Relaxed surfaces of ScB12 (Fm-3m)

Miller indices refer to the conventional cell with roughly a = 7.4 Å. A slab's termination, or an adsorbate's site, needn't be the most stable one. Unless it was free, the lattice is the bulk crystal's, which may come from another functional.

A (210) slab with C added as an adsorbate (60 B, 1 C and 5 Sc atoms), relaxed in RPBE with the first 35 atoms held:
66
Lattice="7.4554 0 0 -3.7277 8.3354 0 0 0 23.2354" pbc="T T F"
B 0.81 6.412 6.719
B -0.714 6.56 6.837
B 3.771 5.139 6.869
Sc 3.731 1.592 7.086
B 2.283 5.804 7.208
B -2.22 5.866 7.206
B 0.002 0.112 7.41
B 1.497 2.74 7.527
B 5.978 2.742 7.534
B 1.315 1.125 7.743
B 6.145 1.123 7.745
B 2.612 3.99 7.715
B 4.879 3.995 7.725
B 3.736 6.762 7.726
B 0.009 2.408 8.344
B -0.018 7.661 8.307
Sc 0.004 4.976 8.635
B 2.465 0.564 8.943
B 4.99 0.564 8.943
B 3.728 3.308 8.97
B -2.465 6.13 8.97
B 2.465 6.13 8.97
B 3.728 1.693 9.508
B 2.465 4.437 9.534
B 4.99 4.437 9.534
B -1.262 7.206 9.508
B 1.262 7.206 9.508
B 0 2.77 10.046
Sc 0 0 10.072
B 3.728 5.566 10.099
B 2.465 1.129 10.637
B 4.99 1.129 10.637
B -1.262 3.899 10.61
B 1.262 3.899 10.61
B 0 6.642 10.637
B 1.302 2.234 11.208
B 6.155 2.232 11.206
B -1.182 7.773 11.228
B 1.182 7.772 11.228
B 0.001 5.014 11.277
Sc 3.729 3.339 11.574
B 3.728 6.243 11.602
B 3.728 0.627 11.813
B 0 1.541 12.144
B -1.425 4.43 12.346
B 1.425 4.432 12.347
B -2.368 7.171 12.266
B 2.37 7.171 12.265
B 3.728 8.259 12.634
B 2.663 5.551 12.858
B 4.793 5.551 12.858
B -0.978 2.644 13.057
B 0.978 2.643 13.059
B -0.001 4.116 13.168
Sc -0.003 6.65 13.165
B 3.728 1.171 13.459
B -2.803 7.617 13.947
B 2.807 7.619 13.947
B 2.24 2.068 14.081
B 5.214 2.071 14.079
B 3.727 4.499 14.105
B 3.726 2.824 14.248
B 3.729 6.059 14.348
B 2.301 0.203 14.554
B 5.156 0.199 14.552
C 0.001 8.32 14.825

A (210) slab with C added as an adsorbate (60 B, 1 C and 5 Sc atoms), relaxed in RPBE with the first 35 atoms held:
66
Lattice="7.4554 0 0 -3.7277 8.3354 0 0 0 23.2354" pbc="T T F"
B 0.81 6.412 6.719
B -0.714 6.56 6.837
B 3.771 5.139 6.869
Sc 3.731 1.592 7.086
B 2.283 5.804 7.208
B -2.22 5.866 7.206
B 0.002 0.112 7.41
B 1.497 2.74 7.527
B 5.978 2.742 7.534
B 1.315 1.125 7.743
B 6.145 1.123 7.745
B 2.612 3.99 7.715
B 4.879 3.995 7.725
B 3.736 6.762 7.726
B 0.009 2.408 8.344
B -0.018 7.661 8.307
Sc 0.004 4.976 8.635
B 2.465 0.564 8.943
B 4.99 0.564 8.943
B 3.728 3.308 8.97
B -2.465 6.13 8.97
B 2.465 6.13 8.97
B 3.728 1.693 9.508
B 2.465 4.437 9.534
B 4.99 4.437 9.534
B -1.262 7.206 9.508
B 1.262 7.206 9.508
B 0 2.77 10.046
Sc 0 0 10.072
B 3.728 5.566 10.099
B 2.465 1.129 10.637
B 4.99 1.129 10.637
B -1.262 3.899 10.61
B 1.262 3.899 10.61
B 0 6.642 10.637
B 1.3 2.223 11.207
B 6.17 2.213 11.193
B -1.191 7.777 11.194
B 1.183 7.781 11.201
B -0.001 5.018 11.32
Sc 3.737 3.294 11.471
B 3.731 6.271 11.593
B 3.716 0.606 11.816
B 0.006 1.52 12.174
B -2.355 7.167 12.215
B 2.361 7.181 12.214
B -1.482 4.432 12.388
B 1.462 4.439 12.387
B 3.736 8.21 12.641
B 2.7 5.621 12.886
B 4.755 5.606 12.895
B -1.038 2.646 13.001
B 1.014 2.669 13.013
B -0.012 4.126 13.118
Sc -0.029 6.743 13.171
B 3.785 0.832 13.573
B 2.737 7.294 13.944
B -2.694 7.355 13.943
B 5.33 1.839 14.123
B 5.332 0.174 14.195
B 2.187 0.303 14.214
B 2.081 2.046 14.286
B 3.733 5.895 14.384
B 4.022 2.525 14.732
B 3.246 4.496 15.104
C 2.761 3.149 15.186

A (100) slab with N added as an adsorbate (24 B, 1 N and 2 Sc atoms), relaxed in RPBE with the first 13 atoms held:
27
Lattice="5.2718 0 0 0 5.2718 0 0 0 21.0932" pbc="T T F"
B 3.249 3.249 6.293
B 3.661 1.666 6.352
B 2.052 2.052 6.368
B 1.666 3.661 6.352
B 4.614 0.674 7.218
B 0.674 4.614 7.218
B 1.05 1.05 7.39
B 4.242 4.242 7.366
B 1.785 0 8.665
B 3.487 0 8.665
B 0 1.785 8.665
Sc 2.636 2.636 8.665
B 0 3.487 8.665
B 4.339 0.907 9.876
B 0.905 4.365 9.935
B 4.378 4.408 9.909
B 0.862 0.864 9.975
B 3.461 1.784 11.023
B 3.473 3.516 11.019
B 1.665 1.684 11.274
B 1.675 3.583 11.288
Sc 5.115 5.266 12.148
B 0.605 2.647 12.188
B 4.14 2.642 12.422
B 2.934 1.283 12.587
B 2.943 3.988 12.603
N 3.2 0.006 13.167

A (100) slab with N added as an adsorbate (24 B, 1 N and 2 Sc atoms), relaxed in RPBE with the first 13 atoms held:
27
Lattice="5.2718 0 0 0 5.2718 0 0 0 21.0932" pbc="T T F"
B 3.249 3.249 6.293
B 3.661 1.666 6.352
B 2.052 2.052 6.368
B 1.666 3.661 6.352
B 4.614 0.674 7.218
B 0.674 4.614 7.218
B 1.05 1.05 7.39
B 4.242 4.242 7.366
B 1.785 0 8.665
B 3.487 0 8.665
B 0 1.785 8.665
Sc 2.636 2.636 8.665
B 0 3.487 8.665
B 0.98 4.291 9.835
B 4.329 0.942 9.895
B 0.824 0.804 9.993
B 4.467 4.447 9.994
B 1.867 3.404 10.982
B 3.541 1.729 11.193
B 1.687 1.655 11.269
B 3.617 3.583 11.272
Sc 0.124 5.15 12.192
B 2.635 0.726 12.419
B 4.545 2.632 12.42
B 1.091 2.919 12.447
B 2.354 4.18 12.447
N 3.939 1.328 12.862

A (110) slab with N added as an adsorbate (72 B, 1 N and 6 Sc atoms), relaxed in RPBE with the first 49 atoms held:
79
Lattice="5.2718 0 0 0 14.9108 0 0 0 22.8076" pbc="T T F"
B 0.199 3.718 6.232
B 0.193 11.19 6.216
Sc 5.196 7.473 6.494
B 2.908 7.455 7.02
B 0.777 2.4 7.076
B 0.793 5.054 7.088
B 0.816 9.87 7.082
B 0.791 12.502 7.064
B 4.322 2.863 7.185
B 4.334 4.65 7.197
B 4.352 10.252 7.2
B 4.334 12.047 7.184
B 2.984 0 7.437
B 1.71 1.202 7.838
B 1.744 6.289 7.817
B 1.755 8.626 7.817
B 1.714 13.705 7.836
B 3.572 1.482 7.92
B 3.525 6.059 7.899
B 3.53 8.847 7.904
B 3.576 13.433 7.908
B 0.257 3.761 8.093
B 0.275 11.152 8.089
B 0.851 0 8.836
B 4.421 0 8.836
Sc 2.636 3.728 8.836
B 0.851 7.455 8.836
B 4.421 7.455 8.836
Sc 2.636 11.183 8.836
B 1.743 1.262 9.728
B 3.528 1.262 9.728
B 0 3.728 9.687
B 1.743 6.193 9.728
B 3.528 6.193 9.728
B 1.743 8.718 9.728
B 3.528 8.718 9.728
B 0 11.183 9.687
B 1.743 13.649 9.728
B 3.528 13.649 9.728
B 2.636 0 10.621
B 0.893 2.465 10.579
B 4.379 2.465 10.579
B 0.893 4.99 10.579
B 4.379 4.99 10.579
B 2.636 7.455 10.621
B 0.893 9.921 10.579
B 4.379 9.921 10.579
B 0.893 12.445 10.579
B 4.379 12.445 10.579
Sc 0.017 7.551 11.281
Sc 0.019 14.888 11.303
B 1.815 3.705 11.393
B 3.488 3.673 11.46
B 1.828 11.213 11.495
B 3.571 11.228 11.578
B 2.333 0.052 12.207
B 2.662 7.534 12.296
B 4.323 2.37 12.358
B 4.469 9.891 12.363
B 4.421 12.67 12.415
B 0.875 2.736 12.496
B 0.927 4.674 12.466
B 0.934 10.058 12.49
B 0.935 12.429 12.481
B 4.559 4.025 12.727
B 3.599 0.958 13.069
B 3.663 8.661 13.144
B 3.607 14.115 13.061
B 1.848 1.448 13.217
B 1.83 8.766 13.215
B 1.881 13.652 13.235
B 5.041 11.264 13.27
B 4.824 5.546 13.508
B 3.705 6.86 13.521
N 0.996 5.676 13.568
B 1.892 6.803 13.606
Sc 2.766 11.102 13.832
B 2.466 0.107 14.046
B 2.77 7.991 14.382

A (110) slab (72 B and 6 Sc atoms), relaxed in RPBE with the first 49 atoms held:
78
Lattice="5.2718 0 0 0 14.9108 0 0 0 22.8076" pbc="T T F"
B 0.199 3.718 6.232
B 0.193 11.19 6.216
Sc 5.196 7.473 6.494
B 2.908 7.455 7.02
B 0.777 2.4 7.076
B 0.793 5.054 7.088
B 0.816 9.87 7.082
B 0.791 12.502 7.064
B 4.322 2.863 7.185
B 4.334 4.65 7.197
B 4.352 10.252 7.2
B 4.334 12.047 7.184
B 2.984 0 7.437
B 1.71 1.202 7.838
B 1.744 6.289 7.817
B 1.755 8.626 7.817
B 1.714 13.705 7.836
B 3.572 1.482 7.92
B 3.525 6.059 7.899
B 3.53 8.847 7.904
B 3.576 13.433 7.908
B 0.257 3.761 8.093
B 0.275 11.152 8.089
B 0.851 0 8.836
B 4.421 0 8.836
Sc 2.636 3.728 8.836
B 0.851 7.455 8.836
B 4.421 7.455 8.836
Sc 2.636 11.183 8.836
B 1.743 1.262 9.728
B 3.528 1.262 9.728
B 0 3.728 9.687
B 1.743 6.193 9.728
B 3.528 6.193 9.728
B 1.743 8.718 9.728
B 3.528 8.718 9.728
B 0 11.183 9.687
B 1.743 13.649 9.728
B 3.528 13.649 9.728
B 2.636 0 10.621
B 0.893 2.465 10.579
B 4.379 2.465 10.579
B 0.893 4.99 10.579
B 4.379 4.99 10.579
B 2.636 7.455 10.621
B 0.893 9.921 10.579
B 4.379 9.921 10.579
B 0.893 12.445 10.579
B 4.379 12.445 10.579
Sc 0.004 7.54 11.274
Sc 0.028 14.897 11.318
B 1.829 3.742 11.51
B 3.521 3.71 11.549
B 1.802 11.204 11.513
B 3.555 11.213 11.597
B 2.369 0.048 12.213
B 2.491 7.379 12.266
B 4.365 2.416 12.414
B 1.027 4.97 12.384
B 4.387 9.829 12.406
B 4.416 12.655 12.415
B 0.883 2.624 12.465
B 0.88 9.989 12.465
B 0.916 12.422 12.493
B 4.741 4.129 12.664
B 3.616 0.965 13.099
B 3.517 8.522 13.133
B 3.613 14.092 13.082
B 1.868 1.421 13.222
B 1.817 8.766 13.199
B 1.866 13.665 13.236
B 5.095 5.72 13.309
B 1.519 6.393 13.312
B 4.999 11.224 13.265
B 3.886 6.849 13.501
Sc 2.708 11.176 13.83
B 2.487 0.09 14.06
B 2.489 7.522 14.142

A (210) slab with N added as an adsorbate (60 B, 1 N and 5 Sc atoms), relaxed in RPBE with the first 35 atoms held:
66
Lattice="7.4554 0 0 -3.7277 8.3354 0 0 0 23.2354" pbc="T T F"
B 0.81 6.412 6.719
B -0.714 6.56 6.837
B 3.771 5.139 6.869
Sc 3.731 1.592 7.086
B 2.283 5.804 7.208
B -2.22 5.866 7.206
B 0.002 0.112 7.41
B 1.497 2.74 7.527
B 5.978 2.742 7.534
B 1.315 1.125 7.743
B 6.145 1.123 7.745
B 2.612 3.99 7.715
B 4.879 3.995 7.725
B 3.736 6.762 7.726
B 0.009 2.408 8.344
B -0.018 7.661 8.307
Sc 0.004 4.976 8.635
B 2.465 0.564 8.943
B 4.99 0.564 8.943
B 3.728 3.308 8.97
B -2.465 6.13 8.97
B 2.465 6.13 8.97
B 3.728 1.693 9.508
B 2.465 4.437 9.534
B 4.99 4.437 9.534
B -1.262 7.206 9.508
B 1.262 7.206 9.508
B 0 2.77 10.046
Sc 0 0 10.072
B 3.728 5.566 10.099
B 2.465 1.129 10.637
B 4.99 1.129 10.637
B -1.262 3.899 10.61
B 1.262 3.899 10.61
B 0 6.642 10.637
B -1.311 7.763 11.131
B 1.311 7.761 11.13
B 1.244 2.188 11.175
B 6.214 2.186 11.174
B 0 5.035 11.297
Sc 3.726 3.31 11.546
B 3.728 0.432 11.692
B 3.729 6.083 11.665
B -2.528 7.296 12.172
B 2.528 7.296 12.172
B -1.371 4.542 12.468
B 1.373 4.54 12.468
B 0 1.821 12.558
B 0 0.145 12.881
B 1.518 2.767 12.903
B 5.936 2.767 12.897
B -2.579 5.77 12.996
B 2.58 5.77 12.995
B -0.001 3.551 13.135
Sc 0 6.706 13.12
B 3.728 0.677 13.36
B 2.731 1.979 13.949
B 4.726 1.98 13.949
B -2.649 7.465 13.942
B 2.65 7.464 13.941
B 2.257 0.309 14.174
B 5.201 0.31 14.174
B 3.728 6.128 14.421
B 3.73 2.709 15.199
B 3.727 4.956 15.532
N 3.725 3.755 16.073

A (210) slab (60 B and 5 Sc atoms), relaxed in RPBE with the first 35 atoms held:
65
Lattice="7.4554 0 0 -3.7277 8.3354 0 0 0 23.2354" pbc="T T F"
B 0.81 6.412 6.719
B -0.714 6.56 6.837
B 3.771 5.139 6.869
Sc 3.731 1.592 7.086
B 2.283 5.804 7.208
B -2.22 5.866 7.206
B 0.002 0.112 7.41
B 1.497 2.74 7.527
B 5.978 2.742 7.534
B 1.315 1.125 7.743
B 6.145 1.123 7.745
B 2.612 3.99 7.715
B 4.879 3.995 7.725
B 3.736 6.762 7.726
B 0.009 2.408 8.344
B -0.018 7.661 8.307
Sc 0.004 4.976 8.635
B 2.465 0.564 8.943
B 4.99 0.564 8.943
B 3.728 3.308 8.97
B -2.465 6.13 8.97
B 2.465 6.13 8.97
B 3.728 1.693 9.508
B 2.465 4.437 9.534
B 4.99 4.437 9.534
B -1.262 7.206 9.508
B 1.262 7.206 9.508
B 0 2.77 10.046
Sc 0 0 10.072
B 3.728 5.566 10.099
B 2.465 1.129 10.637
B 4.99 1.129 10.637
B -1.262 3.899 10.61
B 1.262 3.899 10.61
B 0 6.642 10.637
B -1.286 7.763 11.15
B 1.286 7.762 11.149
B 1.251 2.19 11.156
B 6.207 2.188 11.154
B 0.001 5.031 11.27
Sc 3.729 3.358 11.622
B 3.728 6.026 11.678
B 3.727 0.476 11.758
B -2.514 7.26 12.16
B 2.513 7.259 12.159
B -1.331 4.519 12.442
B 1.333 4.518 12.443
B 0.001 1.778 12.476
B 0 0.102 12.785
B 1.462 2.72 12.871
B 5.994 2.719 12.867
B -2.522 5.734 12.973
B 2.523 5.735 12.975
B 0 3.52 13.123
Sc 0.002 6.728 13.138
B 3.728 0.643 13.467
B -2.704 7.487 13.922
B 2.704 7.487 13.92
B 2.528 1.999 14.028
B 4.93 1.999 14.031
B 2.225 0.313 14.153
B 5.23 0.314 14.155
B 3.728 6.152 14.443
B 3.729 3.002 14.63
B 3.728 4.613 14.666

A (331) slab (84 B and 7 Sc atoms), relaxed in r2SCAN with the first 34 atoms held:
91
Lattice="5.2326 0 0 2.6163 11.4042 0 0 0 27.0577" pbc="T T F"
B 2.616 1.007 11.721
B 1.772 4.802 11.694
B 3.461 4.802 11.694
B 2.616 8.597 11.667
B 3.502 10.02 12.242
B 6.963 10.02 12.242
B 4.347 6.225 12.269
B 6.119 6.225 12.269
Sc 5.233 1.2 12.543
B 0.886 3.785 12.844
B 4.347 3.785 12.844
B 3.502 7.581 12.817
B 6.963 7.581 12.817
B 2.616 1.394 13.365
B 5.233 5.208 13.419
B 4.388 9.003 13.392
B 6.077 9.003 13.392
B 1.73 2.817 13.94
B 3.502 2.817 13.94
B 3.502 10.426 13.967
B 6.963 10.426 13.967
Sc 2.616 5.402 14.241
B 1.73 0.378 14.515
B 3.502 0.378 14.515
B 3.502 7.987 14.542
B 6.963 7.987 14.542
B 0.844 1.801 15.09
B 4.388 1.801 15.09
B 5.233 5.596 15.063
B 2.616 9.41 15.117
B 4.347 7.019 15.637
B 6.119 7.019 15.637
B 1.73 3.223 15.664
B 3.502 3.223 15.664
Sc 5.057 0.115 7.678
B 0.726 2.383 7.889
B 4.384 2.635 7.967
B 2.876 0.13 8.296
B 5.412 3.77 8.474
B 5.672 8.089 8.625
B 4.107 7.901 8.675
B 3.311 9.39 8.724
B 1.666 1.273 8.755
B 3.381 1.667 8.866
B 6.931 9.014 8.961
Sc 2.648 4.105 9.229
B 4.212 10.789 9.195
B 3.281 6.647 9.379
B 1.652 7.114 9.526
B 5.947 10.42 9.53
B 4.252 0.561 9.979
B 5.372 4.485 9.961
B 2.881 8.236 10.004
B 0.734 0.6 10.061
B 1.72 2 10.52
B 4.236 5.749 10.496
B 3.466 2.068 10.566
B 6.022 5.996 10.559
B 0.904 3.374 11.106
B 4.363 3.431 11.093
Sc 5.175 8.399 11.07
B 4.334 10.941 11.08
B 6.071 10.932 11.177
Sc 5.238 9.626 15.834
B 4.32 4.645 16.166
B 6.157 4.654 16.151
B 1.733 0.762 16.255
B 3.5 0.769 16.256
B 2.61 9.793 16.718
B 2.608 2.238 16.892
B 1.739 6.089 17.054
B 3.494 6.089 17.056
B 3.531 11.105 17.315
B 6.932 11.113 17.319
Sc 5.229 2.362 17.442
B 4.354 7.626 17.408
B 6.111 7.62 17.413
B 4.347 4.784 17.938
B 6.109 4.783 17.925
B 5.222 6.258 18.02
B 3.576 9.072 17.952
B 6.884 9.069 17.958
B 1.791 3.491 18.546
B 3.432 3.494 18.556
B 6.12 10.35 18.774
B 4.338 10.35 18.773
B 1.758 1.827 18.91
B 3.466 1.827 18.916
B 0.844 0.394 19.059
B 4.378 0.395 19.068
B 2.614 0.333 19.263

A (511) slab (96 B and 8 Sc atoms), relaxed in r2SCAN with the first 39 atoms held:
104
Lattice="5.2326 0 0 -2.6163 13.5947 0 0 0 26.0633" pbc="T T F"
B 0.886 3.517 10.988
B 4.347 3.517 10.988
B 1.73 8.064 11.033
B 3.502 8.064 11.033
B -0.844 12.588 11.01
B 0.844 12.588 11.01
B 0 0.698 11.493
B -0.886 5.222 11.47
B 0.886 5.222 11.47
Sc 2.616 1.511 11.722
B 0 2.323 11.952
B -1.73 11.394 11.975
B 1.73 11.394 11.975
B 1.772 4.028 12.434
B 3.461 4.028 12.434
B -0.886 8.552 12.412
B 0.886 8.552 12.412
B -1.73 13.099 12.457
B 1.73 13.099 12.457
B 0 5.733 12.917
B -0.886 10.257 12.894
B 0.886 10.257 12.894
Sc 2.616 6.546 13.147
B 0.886 2.835 13.399
B 4.347 2.835 13.399
B 0 7.358 13.376
B -0.886 13.587 13.836
B 0.886 13.587 13.836
B 0.886 4.54 13.881
B 4.347 4.54 13.881
B 1.772 9.063 13.859
B 3.461 9.063 13.859
B 1.73 1.697 14.318
B 3.502 1.697 14.318
B 0 10.768 14.341
Sc 2.616 11.581 14.571
B -0.886 7.87 14.823
B 0.886 7.87 14.823
B 0 12.393 14.8
B 2.586 1.728 7.603
Sc 0.299 0.328 7.695
B 1.063 9.395 7.821
B -0.473 9.928 7.863
B 2.923 5.384 8.016
B 4.319 2.523 8.184
B 1.037 2.571 8.196
B 2.82 3.673 8.184
B 3.549 6.931 8.302
B 0.78 10.978 8.274
B 2.116 8.269 8.403
B -0.83 11.406 8.424
B -1.506 8.71 8.508
B 2.033 6.466 8.94
B 3.588 1.254 9.025
Sc 0.078 4.937 9.076
B 1.837 1.392 9.223
B 1.642 11.923 9.485
B -1.806 12.135 9.516
B 3.551 3.002 9.638
B 1.77 3.106 9.622
B -0.71 7.59 9.606
B 0.951 7.565 9.622
B 4.402 0.064 9.91
B 2.635 9.163 9.968
B 0.947 0.216 10.057
B 3.519 6.365 10.346
Sc -0.015 10.035 10.52
B 2.616 10.821 10.477
B 1.758 6.379 10.627
B 1.78 4.975 15.195
B 3.521 5.085 15.226
B 0.851 0.494 15.31
B 4.382 0.539 15.311
B 0.897 9.538 15.298
B -0.87 9.588 15.282
B 1.765 6.677 15.638
Sc 0.025 3.088 15.736
B 2.703 2.247 15.795
B 3.522 6.737 15.968
B 0.992 12.854 16.225
B 2.742 3.911 16.287
B -0.731 13.084 16.503
B 0.95 5.478 16.612
B -1.701 10.13 16.629
B -0.721 5.45 16.666
B 1.773 9.946 16.685
B 3.33 0.85 16.847
B 1.614 1.221 16.756
B 1.888 11.722 17.129
Sc 0.086 8.136 17.208
B 2.021 6.558 17.332
B -1.555 11.857 17.349
B 3.711 4.337 17.797
B 2.095 4.764 17.827
B 4.32 1.669 17.868
B 0.703 2.11 17.936
B 3.544 6.082 17.99
B 2.886 9.271 18.006
B -0.846 10.521 18.108
B 1.025 10.49 18.091
B 2.969 7.607 18.219
B -0.508 3.124 18.446
B 1.013 3.673 18.407
B 2.692 10.995 18.471
